Relaxed surfaces of In3AlBi4 (P-43m)

Miller indices refer to the conventional cell with roughly a = 6.7 Å. A slab's termination, or an adsorbate's site, needn't be the most stable one. Unless it was free, the lattice is the bulk crystal's, which may come from another functional.

A (110) slab (3 Al, 12 Bi and 9 In atoms), relaxed in r2SCAN with the first 8 atoms held:
24
Lattice="6.6573 0 0 0 9.4148 0 0 0 26.308" pbc="T T F"
Bi 1.608 4.707 11.937
In 3.329 2.354 12.017
In 3.329 7.061 12.017
Bi 1.608 0 12.096
Al 0 0 14.371
Bi 5.049 2.274 14.371
In 0 4.707 14.371
Bi 5.049 7.141 14.371
Bi 1.516 0 6.977
Bi 1.312 4.707 7.132
In 2.871 2.385 7.904
In 2.871 7.029 7.904
In 0.126 0 9.555
Al 0.074 4.707 9.602
Bi 5.126 2.428 9.706
Bi 5.126 6.986 9.706
Bi 1.671 0 16.594
Bi 1.695 4.707 16.746
In 3.428 2.342 16.827
In 3.428 7.073 16.827
Al 6.204 4.707 18.441
In 6.178 0 18.537
Bi 4.87 2.477 19.382
Bi 4.87 6.938 19.382

A (110) slab (6 Al, 24 Bi and 18 In atoms), relaxed in r2SCAN with the first 24 atoms held:
48
Lattice="9.4148 0 0 0 13.3145 0 0 0 28.5822" pbc="T T F"
Bi 4.707 5.049 11.937
Bi 4.707 11.706 11.937
In 2.354 3.329 12.017
In 7.061 3.329 12.017
In 2.354 9.986 12.017
In 7.061 9.986 12.017
Bi 0 5.049 12.096
Bi 0 11.706 12.096
Al 0 0 14.371
In 4.707 0 14.371
Bi 2.274 1.608 14.371
Bi 7.141 1.608 14.371
Al 0 6.657 14.371
In 4.707 6.657 14.371
Bi 2.274 8.265 14.371
Bi 7.141 8.265 14.371
Bi 0 5.049 16.645
Bi 0 11.706 16.645
In 2.354 3.329 16.724
In 7.061 3.329 16.724
In 2.354 9.986 16.724
In 7.061 9.986 16.724
Bi 4.707 5.049 16.804
Bi 4.707 11.706 16.804
Bi 0 11.832 7.064
Bi 4.707 5.616 7.151
Bi 4.707 11.966 7.228
In 2.36 10.44 8.029
In 7.055 10.44 8.029
In 2.383 4.316 8.334
In 7.031 4.316 8.334
In 0 5.917 9.277
Al 4.707 0.01 9.623
Bi 2.425 1.655 9.622
Bi 6.99 1.655 9.622
In 0 13.284 9.606
Al 4.707 6.771 9.666
Bi 2.245 8.108 9.733
Bi 7.169 8.108 9.733
Al 4.707 0.618 18.419
In 0 0.944 18.351
In 0 7.252 18.602
Al 4.707 6.59 19.032
Bi 2.553 8.443 19.307
Bi 6.861 8.443 19.307
Bi 2.641 2.104 19.438
Bi 6.773 2.104 19.438
Bi 4.707 4.167 20.654

A (100) slab (2 Al, 8 Bi and 6 In atoms), relaxed in r2SCAN:
16
Lattice="6.6573 0 0 0 6.6573 0 0 0 27.7745" pbc="T T F"
In 3.329 0 8.73
Bi 5.399 1.868 8.831
Bi 1.258 4.79 8.831
In 3.329 3.329 10.491
Al 0 0 10.569
Bi 1.65 1.579 12.171
Bi 5.007 5.078 12.171
In 0 3.329 13.812
In 3.329 0 13.962
Bi 5.078 1.65 15.604
Bi 1.579 5.007 15.604
Al 0 0 17.206
In 3.329 3.329 17.283
Bi 1.868 1.258 18.944
Bi 4.79 5.399 18.944
In 0 3.329 19.045

A (210) slab (4 Al, 16 Bi and 12 In atoms), relaxed in r2SCAN with the first 10 atoms held:
32
Lattice="6.6573 0 0 0 14.8861 0 0 0 26.2683" pbc="T T F"
Bi 1.608 11.19 11.545
Bi 5.049 3.797 11.646
Al 0 5.954 12.365
In 3.329 13.397 12.365
Bi 5.049 8.112 13.084
Bi 1.608 0.719 13.184
In 3.329 2.977 13.853
In 0 10.42 13.853
Bi 1.608 5.235 14.522
Bi 5.049 12.729 14.623
Bi 2.11 12.005 7.422
In 0.679 8.998 7.73
Bi 1.459 2.215 8.306
Bi 4.459 10.126 8.405
In 2.892 14.589 8.56
Al 6.628 11.797 9.379
In 2.833 4.254 9.837
Bi 1.345 6.748 10.038
Bi 5.215 14.08 10.154
In 0.104 1.563 10.827
In 3.281 8.859 10.845
In 3.423 7.385 15.398
Al 6.614 14.879 15.366
Bi 1.855 9.735 16.036
Bi 4.837 2.073 16.273
In 6.127 4.732 16.45
In 3.315 12.157 16.921
In 1.657 2.031 17.096
Al 6.289 9.334 17.514
Bi 1.044 13.841 17.818
Bi 4.887 6.945 17.913
Bi 5.598 11.704 18.773

A (331) slab (7 Al, 28 Bi and 21 In atoms), relaxed in r2SCAN with the first 24 atoms held:
56
Lattice="9.4148 0 0 4.7074 20.519 0 0 0 24.0958" pbc="T T F"
Bi 9.415 14.003 10.285
Bi 2.433 3.835 10.388
Bi 6.982 3.835 10.388
Bi 4.707 13.966 10.439
Al 4.707 5.4 10.757
In 9.415 5.4 10.757
In 7.061 15.659 10.757
In 11.768 15.659 10.757
Bi 9.415 20.483 11.812
Bi 2.433 10.314 11.915
Bi 6.982 10.314 11.915
Bi 4.707 20.446 11.967
In 2.354 1.62 12.284
In 7.061 1.62 12.284
Al 4.707 11.879 12.284
In 9.415 11.879 12.284
Bi 4.707 6.443 13.339
Bi 6.982 16.794 13.442
Bi 11.848 16.794 13.442
Bi 9.415 6.407 13.494
In 2.354 8.1 13.811
In 7.061 8.1 13.811
Al 4.707 18.359 13.811
In 9.415 18.359 13.811
Bi 9.415 0.772 7.063
Bi 7.18 11.042 7.114
Bi 11.65 11.042 7.114
Bi 4.707 0.559 7.174
In 2.376 1.857 8.24
In 7.039 1.857 8.24
In 4.707 12.108 8.179
Al 9.415 12.101 8.284
Bi 9.415 7.345 8.642
Bi 7.161 17.693 8.704
Bi 11.668 17.693 8.704
Bi 4.707 7.285 8.764
In 2.346 8.962 9.242
In 7.068 8.962 9.242
In 4.707 19.231 9.21
Al 9.415 19.224 9.279
Al 9.415 4.092 14.863
In 4.707 4.142 15.013
Bi 4.707 12.684 14.989
In 7.012 14.398 14.989
In 11.817 14.398 14.989
Bi 2.261 2.613 15.148
Bi 7.154 2.613 15.148
Bi 9.415 12.809 15.166
Al 9.415 10.268 16.218
In 7.014 20.453 16.266
In 11.816 20.453 16.266
In 4.707 10.101 16.359
Bi 4.707 18.768 16.577
Bi 2.194 8.716 16.735
Bi 7.22 8.716 16.735
Bi 9.415 18.958 16.733
